Relaxed structures from a DFT study of ZnMe2 adsorbed on hydroxylated α-Al2O3(0001), with 15.3 bridging OH per nm²

They can include metastable forms and reference structures, such as a clean host or a free molecule. Learned potentials proposed many of the starting structures, and made any amorphous part.

The free adsorbate (C2H6Zn), relaxed in r2SCAN+rVV10:
9
C2H6Zn
Zn 0 0 0
C 0.367 0.538 -1.8
H -0.543 0.863 -2.309
H 0.795 -0.283 -2.379
H 1.077 1.368 -1.828
C -0.367 -0.538 1.8
H -1.039 -1.399 1.827
H 0.55 -0.817 2.324
H -0.84 0.268 2.365

A slab (Al49C2H27O84Zn), relaxed in r2SCAN+rVV10 with the first 35 atoms held:
163
Lattice="12.5758 0 0 -6.2879 10.891 0 0 0 28" pbc="T T F"
Al 0.001 0 5
Al 8.085 1.556 5
Al 3.594 3.112 5
Al -0.897 4.668 5
Al 7.187 6.224 5
Al 2.696 7.78 5
Al -1.796 9.335 5
O 11.002 0.59 5.137
O 1.299 1.069 5.137
O 3.871 1.453 5.137
O 6.511 2.146 5.137
O 9.383 2.625 5.137
O -0.621 3.009 5.137
O 2.019 3.702 5.137
O 4.892 4.181 5.137
O 7.464 4.565 5.137
O -2.472 5.258 5.137
O 0.401 5.737 5.137
O 2.972 6.121 5.137
O 5.612 6.814 5.137
O -4.091 7.293 5.137
O -1.519 7.677 5.137
O 1.121 8.369 5.137
O 3.994 8.848 5.137
O 6.565 9.233 5.137
O -3.37 9.925 5.137
O -0.498 10.404 5.137
O 2.074 10.789 5.137
Al 5.391 1.038 6.002
Al 0.899 2.594 6.002
Al 8.984 4.149 6.002
Al 4.492 5.705 6.002
Al 0.001 7.261 6.002
Al -4.49 8.817 6.002
Al 3.594 10.373 6.002
Al 2.695 0.52 6.28
Al 10.78 2.075 6.28
Al 6.289 3.631 6.282
Al 1.797 5.187 6.281
Al -2.694 6.742 6.281
Al 5.39 8.298 6.282
Al 0.9 9.854 6.28
O 4.274 0.065 7.281
O 6.788 0.559 7.279
O 9.597 0.933 7.279
O -0.217 1.622 7.278
O 2.299 2.114 7.277
O 5.105 2.488 7.281
O 7.868 3.177 7.282
O 10.381 3.671 7.278
O 0.614 4.045 7.278
O 3.379 4.733 7.279
O 5.891 5.226 7.279
O 8.699 5.601 7.279
O -1.114 6.289 7.28
O 1.399 6.782 7.277
O 4.209 7.156 7.279
O 6.971 7.845 7.282
O -3.093 8.341 7.28
O -0.283 8.713 7.278
O 2.48 9.4 7.279
O 4.993 9.894 7.277
O -4.773 10.267 7.281
Al 0 0 8.148
Al -1.793 9.335 8.143
Al 8.087 1.554 8.153
Al 3.593 3.112 8.151
Al -0.898 4.666 8.151
Al 7.188 6.222 8.153
Al 2.697 7.777 8.151
Al 5.389 1.039 8.61
Al 0.895 2.597 8.609
Al 8.98 4.149 8.613
Al 4.49 5.705 8.613
Al 0.001 7.259 8.61
Al -4.494 8.819 8.614
Al 3.59 10.371 8.612
O 8.359 0.12 9.463
O 11.184 0.476 9.465
O 1.107 0.963 9.455
O 3.871 1.666 9.472
O 6.694 2.033 9.47
O 9.196 2.518 9.466
O -0.624 3.232 9.462
O 2.207 3.592 9.459
O 4.708 4.072 9.467
O 7.463 4.789 9.466
O -2.289 5.145 9.468
O 0.214 5.63 9.465
O 2.972 6.342 9.464
O 5.798 6.7 9.47
O 8.3 7.191 9.47
O -1.527 7.897 9.453
O 1.309 8.256 9.46
O 3.81 8.742 9.466
O 6.565 9.455 9.465
O -3.185 9.819 9.486
O -0.689 10.301 9.468
Al 2.676 0.525 10.381
Al 10.78 2.072 10.388
Al 6.293 3.628 10.391
Al 1.799 5.183 10.389
Al -2.695 6.738 10.388
Al 5.391 8.296 10.391
Al 0.906 9.849 10.389
Al 12.552 0.016 10.717
Al 8.063 1.573 10.727
Al 3.575 3.131 10.723
Al -0.92 4.686 10.723
Al 7.165 6.244 10.726
Al 2.675 7.798 10.723
Al -1.802 9.335 10.704
O -0.263 8.87 11.533
O 6.929 0.442 11.607
H 4.862 0.605 11.627
O 9.605 1.097 11.566
O -0.42 1.54 11.621
O 2.436 2 11.567
H 0.328 2.162 11.633
O 5.113 2.648 11.574
O 7.663 3.095 11.629
O -2.047 3.555 11.607
O 0.621 4.21 11.567
O 3.169 4.648 11.629
O 6.041 5.108 11.611
O 8.708 5.776 11.572
O -1.319 6.212 11.622
O 1.545 6.666 11.603
H -0.561 6.822 11.639
O 4.215 7.321 11.568
O 6.763 7.765 11.631
O -2.927 8.235 11.628
O 2.275 9.32 11.624
O 5.143 9.779 11.61
O -4.766 10.451 11.581
H 8.419 3.706 11.654
H 3.918 5.267 11.657
H 7.512 8.382 11.667
H 3.029 9.934 11.651
O -2.18 10.872 11.669
H 7.289 0.149 12.447
H -1.666 3.277 12.443
H 6.43 4.829 12.443
H 1.913 6.398 12.448
H -2.504 7.931 12.438
H 5.53 9.503 12.444
H 9.775 1.335 12.477
H 2.661 1.782 12.477
H 5.266 2.919 12.479
H 0.79 4.454 12.476
H 8.872 6.035 12.479
H 4.38 7.573 12.476
H -0.121 9.045 12.464
H -4.675 10.794 12.476
Zn -2.489 10.545 13.793
H 1.427 0.979 14.01
H -1.186 8.268 14.095
H -0.122 9.65 14.342
C 2.421 0.905 14.466
H 2.81 1.931 14.508
C -1.149 9.29 14.488
H 2.25 0.614 15.506
H -1.277 9.203 15.571

A slab (Al49C2H27O84Zn), relaxed in r2SCAN+rVV10 with the first 35 atoms held:
163
Lattice="12.5758 0 0 -6.2879 10.891 0 0 0 28" pbc="T T F"
Al 0.001 0 5
Al 8.085 1.556 5
Al 3.594 3.112 5
Al -0.897 4.668 5
Al 7.187 6.224 5
Al 2.696 7.78 5
Al -1.796 9.335 5
O 11.002 0.59 5.137
O 1.299 1.069 5.137
O 3.871 1.453 5.137
O 6.511 2.146 5.137
O 9.383 2.625 5.137
O -0.621 3.009 5.137
O 2.019 3.702 5.137
O 4.892 4.181 5.137
O 7.464 4.565 5.137
O -2.472 5.258 5.137
O 0.401 5.737 5.137
O 2.972 6.121 5.137
O 5.612 6.814 5.137
O -4.091 7.293 5.137
O -1.519 7.677 5.137
O 1.121 8.369 5.137
O 3.994 8.848 5.137
O 6.565 9.233 5.137
O -3.37 9.925 5.137
O -0.498 10.404 5.137
O 2.074 10.789 5.137
Al 5.391 1.038 6.002
Al 0.899 2.594 6.002
Al 8.984 4.149 6.002
Al 4.492 5.705 6.002
Al 0.001 7.261 6.002
Al -4.49 8.817 6.002
Al 3.594 10.373 6.002
Al 2.696 0.519 6.281
Al 10.78 2.074 6.281
Al 6.289 3.631 6.282
Al 1.799 5.187 6.281
Al -2.695 6.743 6.28
Al 5.39 8.299 6.281
Al 0.899 9.854 6.282
O 4.277 0.066 7.28
O 6.79 0.559 7.279
O 9.598 0.934 7.28
O -0.216 1.621 7.28
O 2.298 2.114 7.277
O 5.107 2.488 7.279
O 7.869 3.177 7.282
O 10.381 3.674 7.28
O 0.616 4.046 7.278
O 3.378 4.733 7.28
O 5.891 5.226 7.277
O 8.701 5.6 7.281
O -1.116 6.288 7.281
O 1.398 6.782 7.28
O 4.207 7.156 7.279
O 6.969 7.845 7.278
O -3.091 8.338 7.278
O -0.285 8.711 7.281
O 2.478 9.4 7.281
O 4.991 9.895 7.278
O -4.775 10.268 7.278
Al -0.895 4.667 8.144
Al 7.186 6.223 8.148
Al 8.086 1.555 8.153
Al 3.596 3.11 8.151
Al 2.697 7.778 8.154
Al -1.797 9.335 8.152
Al -6.287 10.89 8.152
Al 5.389 1.037 8.614
Al 0.899 2.592 8.61
Al 8.981 4.152 8.614
Al 4.488 5.704 8.612
Al -0.001 7.263 8.61
Al -4.495 8.821 8.61
Al 3.591 10.372 8.613
O 8.362 0.122 9.466
O 11.185 0.478 9.468
O 1.112 0.963 9.465
O 3.87 1.675 9.464
O 6.696 2.033 9.47
O 9.199 2.524 9.47
O -0.629 3.23 9.453
O 2.208 3.589 9.46
O 4.708 4.075 9.465
O 7.463 4.788 9.466
O -2.287 5.151 9.486
O 0.209 5.634 9.468
O 2.969 6.344 9.464
O 5.795 6.7 9.465
O 8.293 7.186 9.455
O -1.519 7.89 9.472
O 1.304 8.256 9.47
O 3.806 8.742 9.467
O 6.563 9.456 9.463
O -3.183 9.815 9.459
O -0.682 10.295 9.468
Al 2.697 0.515 10.389
Al 10.779 2.071 10.388
Al 6.289 3.628 10.392
Al 1.804 5.182 10.389
Al -2.713 6.749 10.382
Al 5.39 8.296 10.389
Al 0.903 9.852 10.392
Al 12.554 0.019 10.723
Al 8.063 1.577 10.726
Al 3.573 3.13 10.723
Al -0.904 4.668 10.704
Al 7.162 6.24 10.717
Al 2.673 7.796 10.727
Al -1.815 9.354 10.723
O 0.636 4.202 11.533
O 6.939 0.441 11.611
O 9.606 1.109 11.573
O -0.421 1.545 11.622
O 2.443 1.999 11.603
H 0.337 2.155 11.639
O 5.113 2.653 11.568
O 7.661 3.097 11.631
O -2.028 3.568 11.63
O 3.174 4.653 11.624
O 6.04 5.112 11.61
O 8.708 5.783 11.581
O 1.539 6.666 11.606
H -0.526 6.829 11.626
O 4.215 7.32 11.566
O 6.766 7.764 11.621
O -2.954 8.223 11.567
H 7.514 8.385 11.633
O -0.277 8.872 11.574
O 2.273 9.319 11.629
O 5.139 9.778 11.607
O -4.769 10.434 11.567
O -2.221 10.871 11.629
H 4.816 0.6 11.657
H 8.41 3.715 11.666
H 3.927 5.267 11.651
O -1.281 6.206 11.668
H 3.029 9.93 11.655
H 7.328 0.162 12.444
H 2.811 1.731 12.448
H -1.605 3.264 12.438
H 6.426 4.836 12.445
H 1.896 6.373 12.448
H 5.52 9.501 12.444
H 9.769 1.371 12.479
H 5.278 2.906 12.476
H 0.778 4.376 12.465
H 8.8 6.123 12.477
H 4.386 7.557 12.477
H -2.734 8.005 12.477
H -0.125 9.143 12.48
H -4.6 10.678 12.477
Zn -1.586 5.885 13.793
H -3.962 7.203 14.017
H -0.272 3.616 14.103
H 0.788 5.005 14.338
C -0.237 4.641 14.489
C -2.966 7.133 14.467
H -2.577 8.159 14.507
H -3.131 6.842 15.509
H -0.361 4.56 15.573

A slab (Al49C2H27O84Zn), relaxed in r2SCAN+rVV10 with the first 35 atoms held:
163
Lattice="12.5758 0 0 -6.2879 10.891 0 0 0 28" pbc="T T F"
Al 0.001 0 5
Al 8.085 1.556 5
Al 3.594 3.112 5
Al -0.897 4.668 5
Al 7.187 6.224 5
Al 2.696 7.78 5
Al -1.796 9.335 5
O 11.002 0.59 5.137
O 1.299 1.069 5.137
O 3.871 1.453 5.137
O 6.511 2.146 5.137
O 9.383 2.625 5.137
O -0.621 3.009 5.137
O 2.019 3.702 5.137
O 4.892 4.181 5.137
O 7.464 4.565 5.137
O -2.472 5.258 5.137
O 0.401 5.737 5.137
O 2.972 6.121 5.137
O 5.612 6.814 5.137
O -4.091 7.293 5.137
O -1.519 7.677 5.137
O 1.121 8.369 5.137
O 3.994 8.848 5.137
O 6.565 9.233 5.137
O -3.37 9.925 5.137
O -0.498 10.404 5.137
O 2.074 10.789 5.137
Al 5.391 1.038 6.002
Al 0.899 2.594 6.002
Al 8.984 4.149 6.002
Al 4.492 5.705 6.002
Al 0.001 7.261 6.002
Al -4.49 8.817 6.002
Al 3.594 10.373 6.002
Al 2.696 0.519 6.282
Al 10.781 2.075 6.28
Al 6.288 3.632 6.28
Al 1.797 5.187 6.281
Al -2.694 6.743 6.282
Al 5.391 8.299 6.281
Al 0.899 9.853 6.281
O 4.276 0.066 7.282
O 6.788 0.562 7.28
O 9.598 0.934 7.278
O -0.215 1.621 7.28
O 2.298 2.115 7.277
O 5.108 2.488 7.281
O 7.867 3.177 7.281
O 10.381 3.67 7.279
O 0.614 4.044 7.278
O 3.376 4.734 7.278
O 5.892 5.226 7.278
O 8.698 5.599 7.281
O -1.115 6.289 7.281
O 1.398 6.783 7.278
O 4.207 7.156 7.278
O 6.972 7.845 7.279
O -3.092 8.338 7.279
O -0.283 8.713 7.28
O 2.479 9.401 7.28
O 4.992 9.893 7.277
O -4.774 10.267 7.279
Al 8.088 1.555 8.144
Al 3.593 3.111 8.148
Al -0.896 4.666 8.153
Al 7.186 6.224 8.152
Al 2.695 7.778 8.152
Al -1.795 9.334 8.153
Al -6.285 10.889 8.151
Al 5.387 1.04 8.614
Al 0.895 2.592 8.612
Al 8.982 4.151 8.61
Al 4.488 5.709 8.61
Al -0.003 7.26 8.613
Al -4.492 8.816 8.613
Al 3.594 10.371 8.61
O 8.354 0.118 9.453
O 11.19 0.477 9.46
O 1.115 0.963 9.465
O 3.87 1.676 9.465
O 6.696 2.04 9.486
O 9.192 2.522 9.469
O -0.624 3.232 9.463
O 2.201 3.588 9.465
O 4.7 4.074 9.454
O 7.464 4.778 9.472
O -2.289 5.144 9.47
O 0.213 5.63 9.467
O 2.969 6.344 9.463
O 5.8 6.703 9.459
O 8.301 7.184 9.468
O -1.519 7.901 9.466
O 1.304 8.257 9.468
O 3.807 8.742 9.465
O 6.565 9.454 9.464
O -3.185 9.812 9.47
O -0.682 10.303 9.47
Al 2.696 0.516 10.392
Al 10.787 2.07 10.389
Al 6.269 3.637 10.381
Al 1.797 5.184 10.388
Al -2.69 6.74 10.392
Al 5.392 8.294 10.389
Al 0.898 9.85 10.388
Al 12.555 0.018 10.723
Al 8.079 1.556 10.704
Al 3.569 3.128 10.717
Al -0.92 4.684 10.727
Al 7.168 6.243 10.723
Al 2.673 7.798 10.723
Al -1.818 9.356 10.726
O 9.618 1.091 11.534
O 6.955 0.456 11.629
O -0.419 1.541 11.624
O 2.447 2 11.61
O 5.115 2.67 11.58
O 10.521 3.554 11.606
H 8.455 3.716 11.627
O 0.622 4.209 11.567
O 3.172 4.652 11.621
O 6.029 5.112 11.567
H 3.921 5.274 11.632
O 8.706 5.76 11.574
O -1.32 6.207 11.629
O 1.546 6.667 11.607
O 4.213 7.322 11.567
O 6.762 7.76 11.629
O -2.942 8.22 11.611
O -0.275 8.888 11.572
O 2.274 9.324 11.622
O 5.138 9.778 11.603
H 3.032 9.933 11.639
O -4.768 10.432 11.568
O -2.221 10.876 11.631
H 4.816 0.603 11.666
H 0.334 2.155 11.651
O 7.7 3.093 11.669
H -0.564 6.818 11.654
H 7.511 8.379 11.657
H 7.378 0.151 12.437
H 2.833 1.724 12.445
H -1.696 3.262 12.448
H 1.927 6.389 12.443
H -2.554 7.941 12.444
H 5.506 9.51 12.448
H 9.759 1.268 12.465
H 5.207 3.011 12.475
H 0.792 4.447 12.477
H 6.249 4.895 12.478
H 8.858 6.031 12.48
H 4.382 7.566 12.476
H -0.111 9.147 12.479
H -4.603 10.684 12.476
Zn 7.387 2.769 13.792
H 5.005 4.087 13.997
H 8.704 0.504 14.104
H 9.764 1.893 14.334
C 8.74 1.529 14.489
C 5.992 4.002 14.464
H 6.382 5.026 14.532
H 5.806 3.69 15.497
H 8.618 1.45 15.573

A slab (Al49C2H27O84Zn), relaxed in r2SCAN+rVV10 with the first 35 atoms held:
163
Lattice="12.5758 0 0 -6.2879 10.891 0 0 0 28" pbc="T T F"
Al 0.001 0 5
Al 8.085 1.556 5
Al 3.594 3.112 5
Al -0.897 4.668 5
Al 7.187 6.224 5
Al 2.696 7.78 5
Al -1.796 9.335 5
O 11.002 0.59 5.137
O 1.299 1.069 5.137
O 3.871 1.453 5.137
O 6.511 2.146 5.137
O 9.383 2.625 5.137
O -0.621 3.009 5.137
O 2.019 3.702 5.137
O 4.892 4.181 5.137
O 7.464 4.565 5.137
O -2.472 5.258 5.137
O 0.401 5.737 5.137
O 2.972 6.121 5.137
O 5.612 6.814 5.137
O -4.091 7.293 5.137
O -1.519 7.677 5.137
O 1.121 8.369 5.137
O 3.994 8.848 5.137
O 6.565 9.233 5.137
O -3.37 9.925 5.137
O -0.498 10.404 5.137
O 2.074 10.789 5.137
Al 5.391 1.038 6.002
Al 0.899 2.594 6.002
Al 8.984 4.149 6.002
Al 4.492 5.705 6.002
Al 0.001 7.261 6.002
Al -4.49 8.817 6.002
Al 3.594 10.373 6.002
Al 2.694 0.521 6.28
Al 10.781 2.075 6.281
Al 6.289 3.631 6.281
Al 1.797 5.187 6.281
Al -2.695 6.741 6.281
Al 5.39 8.299 6.282
Al 0.901 9.854 6.28
O 4.276 0.066 7.279
O 6.79 0.557 7.279
O 9.601 0.93 7.28
O -0.217 1.623 7.279
O 2.298 2.115 7.275
O 5.108 2.488 7.277
O 7.87 3.174 7.281
O 10.381 3.671 7.277
O 0.612 4.048 7.276
O 3.379 4.735 7.277
O 5.891 5.226 7.277
O 8.698 5.6 7.279
O -1.117 6.292 7.282
O 1.397 6.784 7.279
O 4.209 7.156 7.28
O 6.97 7.845 7.281
O -3.094 8.34 7.282
O -0.285 8.714 7.28
O 2.481 9.399 7.282
O 4.997 9.892 7.282
O -4.776 10.266 7.282
Al 3.593 3.113 8.149
Al 7.186 6.221 8.149
Al -1.796 9.338 8.141
Al 0 0.003 8.158
Al 8.091 1.55 8.152
Al -0.899 4.667 8.154
Al 2.697 7.777 8.153
Al 5.392 1.042 8.605
Al 0.894 2.603 8.61
Al 8.981 4.142 8.612
Al 4.486 5.703 8.613
Al -0.004 7.263 8.613
Al -4.494 8.818 8.609
Al 3.599 10.369 8.617
O 2.206 3.605 9.447
O 8.365 0.115 9.465
O 11.196 0.465 9.473
O 1.106 0.962 9.452
O 3.874 1.677 9.454
O 6.701 2.023 9.466
O 9.204 2.513 9.467
O -0.623 3.238 9.462
O 4.708 4.071 9.464
O 7.457 4.774 9.463
O -2.294 5.146 9.465
O 0.206 5.637 9.467
O 2.968 6.346 9.462
O 5.793 6.693 9.471
O 8.286 7.183 9.467
O -1.533 7.908 9.463
O 1.303 8.26 9.469
O 3.813 8.741 9.474
O 6.579 9.441 9.487
O -3.188 9.836 9.475
O -0.684 10.304 9.471
Al 2.686 0.567 10.373
Al 10.797 2.066 10.39
Al 6.287 3.602 10.391
Al 1.792 5.188 10.389
Al -2.71 6.74 10.378
Al 5.397 8.288 10.402
Al 0.907 9.849 10.395
Al 0.011 0.007 10.743
Al 8.078 1.565 10.724
Al 3.572 3.146 10.721
Al -0.929 4.7 10.729
Al 7.144 6.191 10.717
Al 2.676 7.797 10.726
Al -1.802 9.362 10.696
O 2.409 2.031 11.52
O 6.942 0.438 11.61
O 9.618 1.088 11.568
O -0.406 1.538 11.614
H 0.351 2.148 11.636
O 5.106 2.625 11.555
O 7.666 3.081 11.627
O -2.044 3.553 11.611
O 0.612 4.23 11.568
O 3.165 4.659 11.624
O 6.022 5.068 11.603
O 8.702 5.776 11.56
O -1.354 6.235 11.616
O 1.541 6.674 11.604
O 4.214 7.32 11.572
O -3.026 8.287 11.561
O -0.291 8.874 11.568
O 2.273 9.318 11.63
H -4.347 9.636 11.642
O 5.183 9.763 11.626
O -4.711 10.531 11.648
H 4.839 0.637 11.652
H 8.42 3.693 11.651
H 3.913 5.279 11.656
H -0.604 6.851 11.658
O 6.734 7.681 11.671
H 3.019 9.94 11.657
O -2.189 10.888 11.659
H 7.581 8.131 11.757
H 7.318 0.159 12.448
H 2.562 1.807 12.447
H -1.655 3.276 12.444
H 1.905 6.396 12.447
H 9.79 1.331 12.477
H 5.258 2.834 12.476
H 0.801 4.438 12.482
H 6.382 4.803 12.452
H 8.911 5.943 12.479
H 4.381 7.563 12.482
H -2.749 8.091 12.463
H -0.14 9.098 12.486
H 5.557 9.515 12.475
Zn -2.987 10.783 13.726
H 3.548 2.547 14.027
H -1.909 8.393 14.117
H -3.675 8.341 14.26
C 2.972 1.709 14.433
H 1.915 1.996 14.385
C -2.789 8.959 14.449
H 3.22 1.651 15.498
H -2.7 9.025 15.537

The free adsorbate (C2H6Zn), relaxed in r2SCAN+rVV10:
9
C2H6Zn
Zn 0 0 -0.002
C -1.409 1.295 0.005
H -1.012 2.313 0.01
H -2.045 1.184 0.887
H -2.046 1.193 -0.876
C 1.409 -1.295 -0.006
H 2.293 -0.917 -0.525
H 1.709 -1.556 1.012
H 1.1 -2.216 -0.506
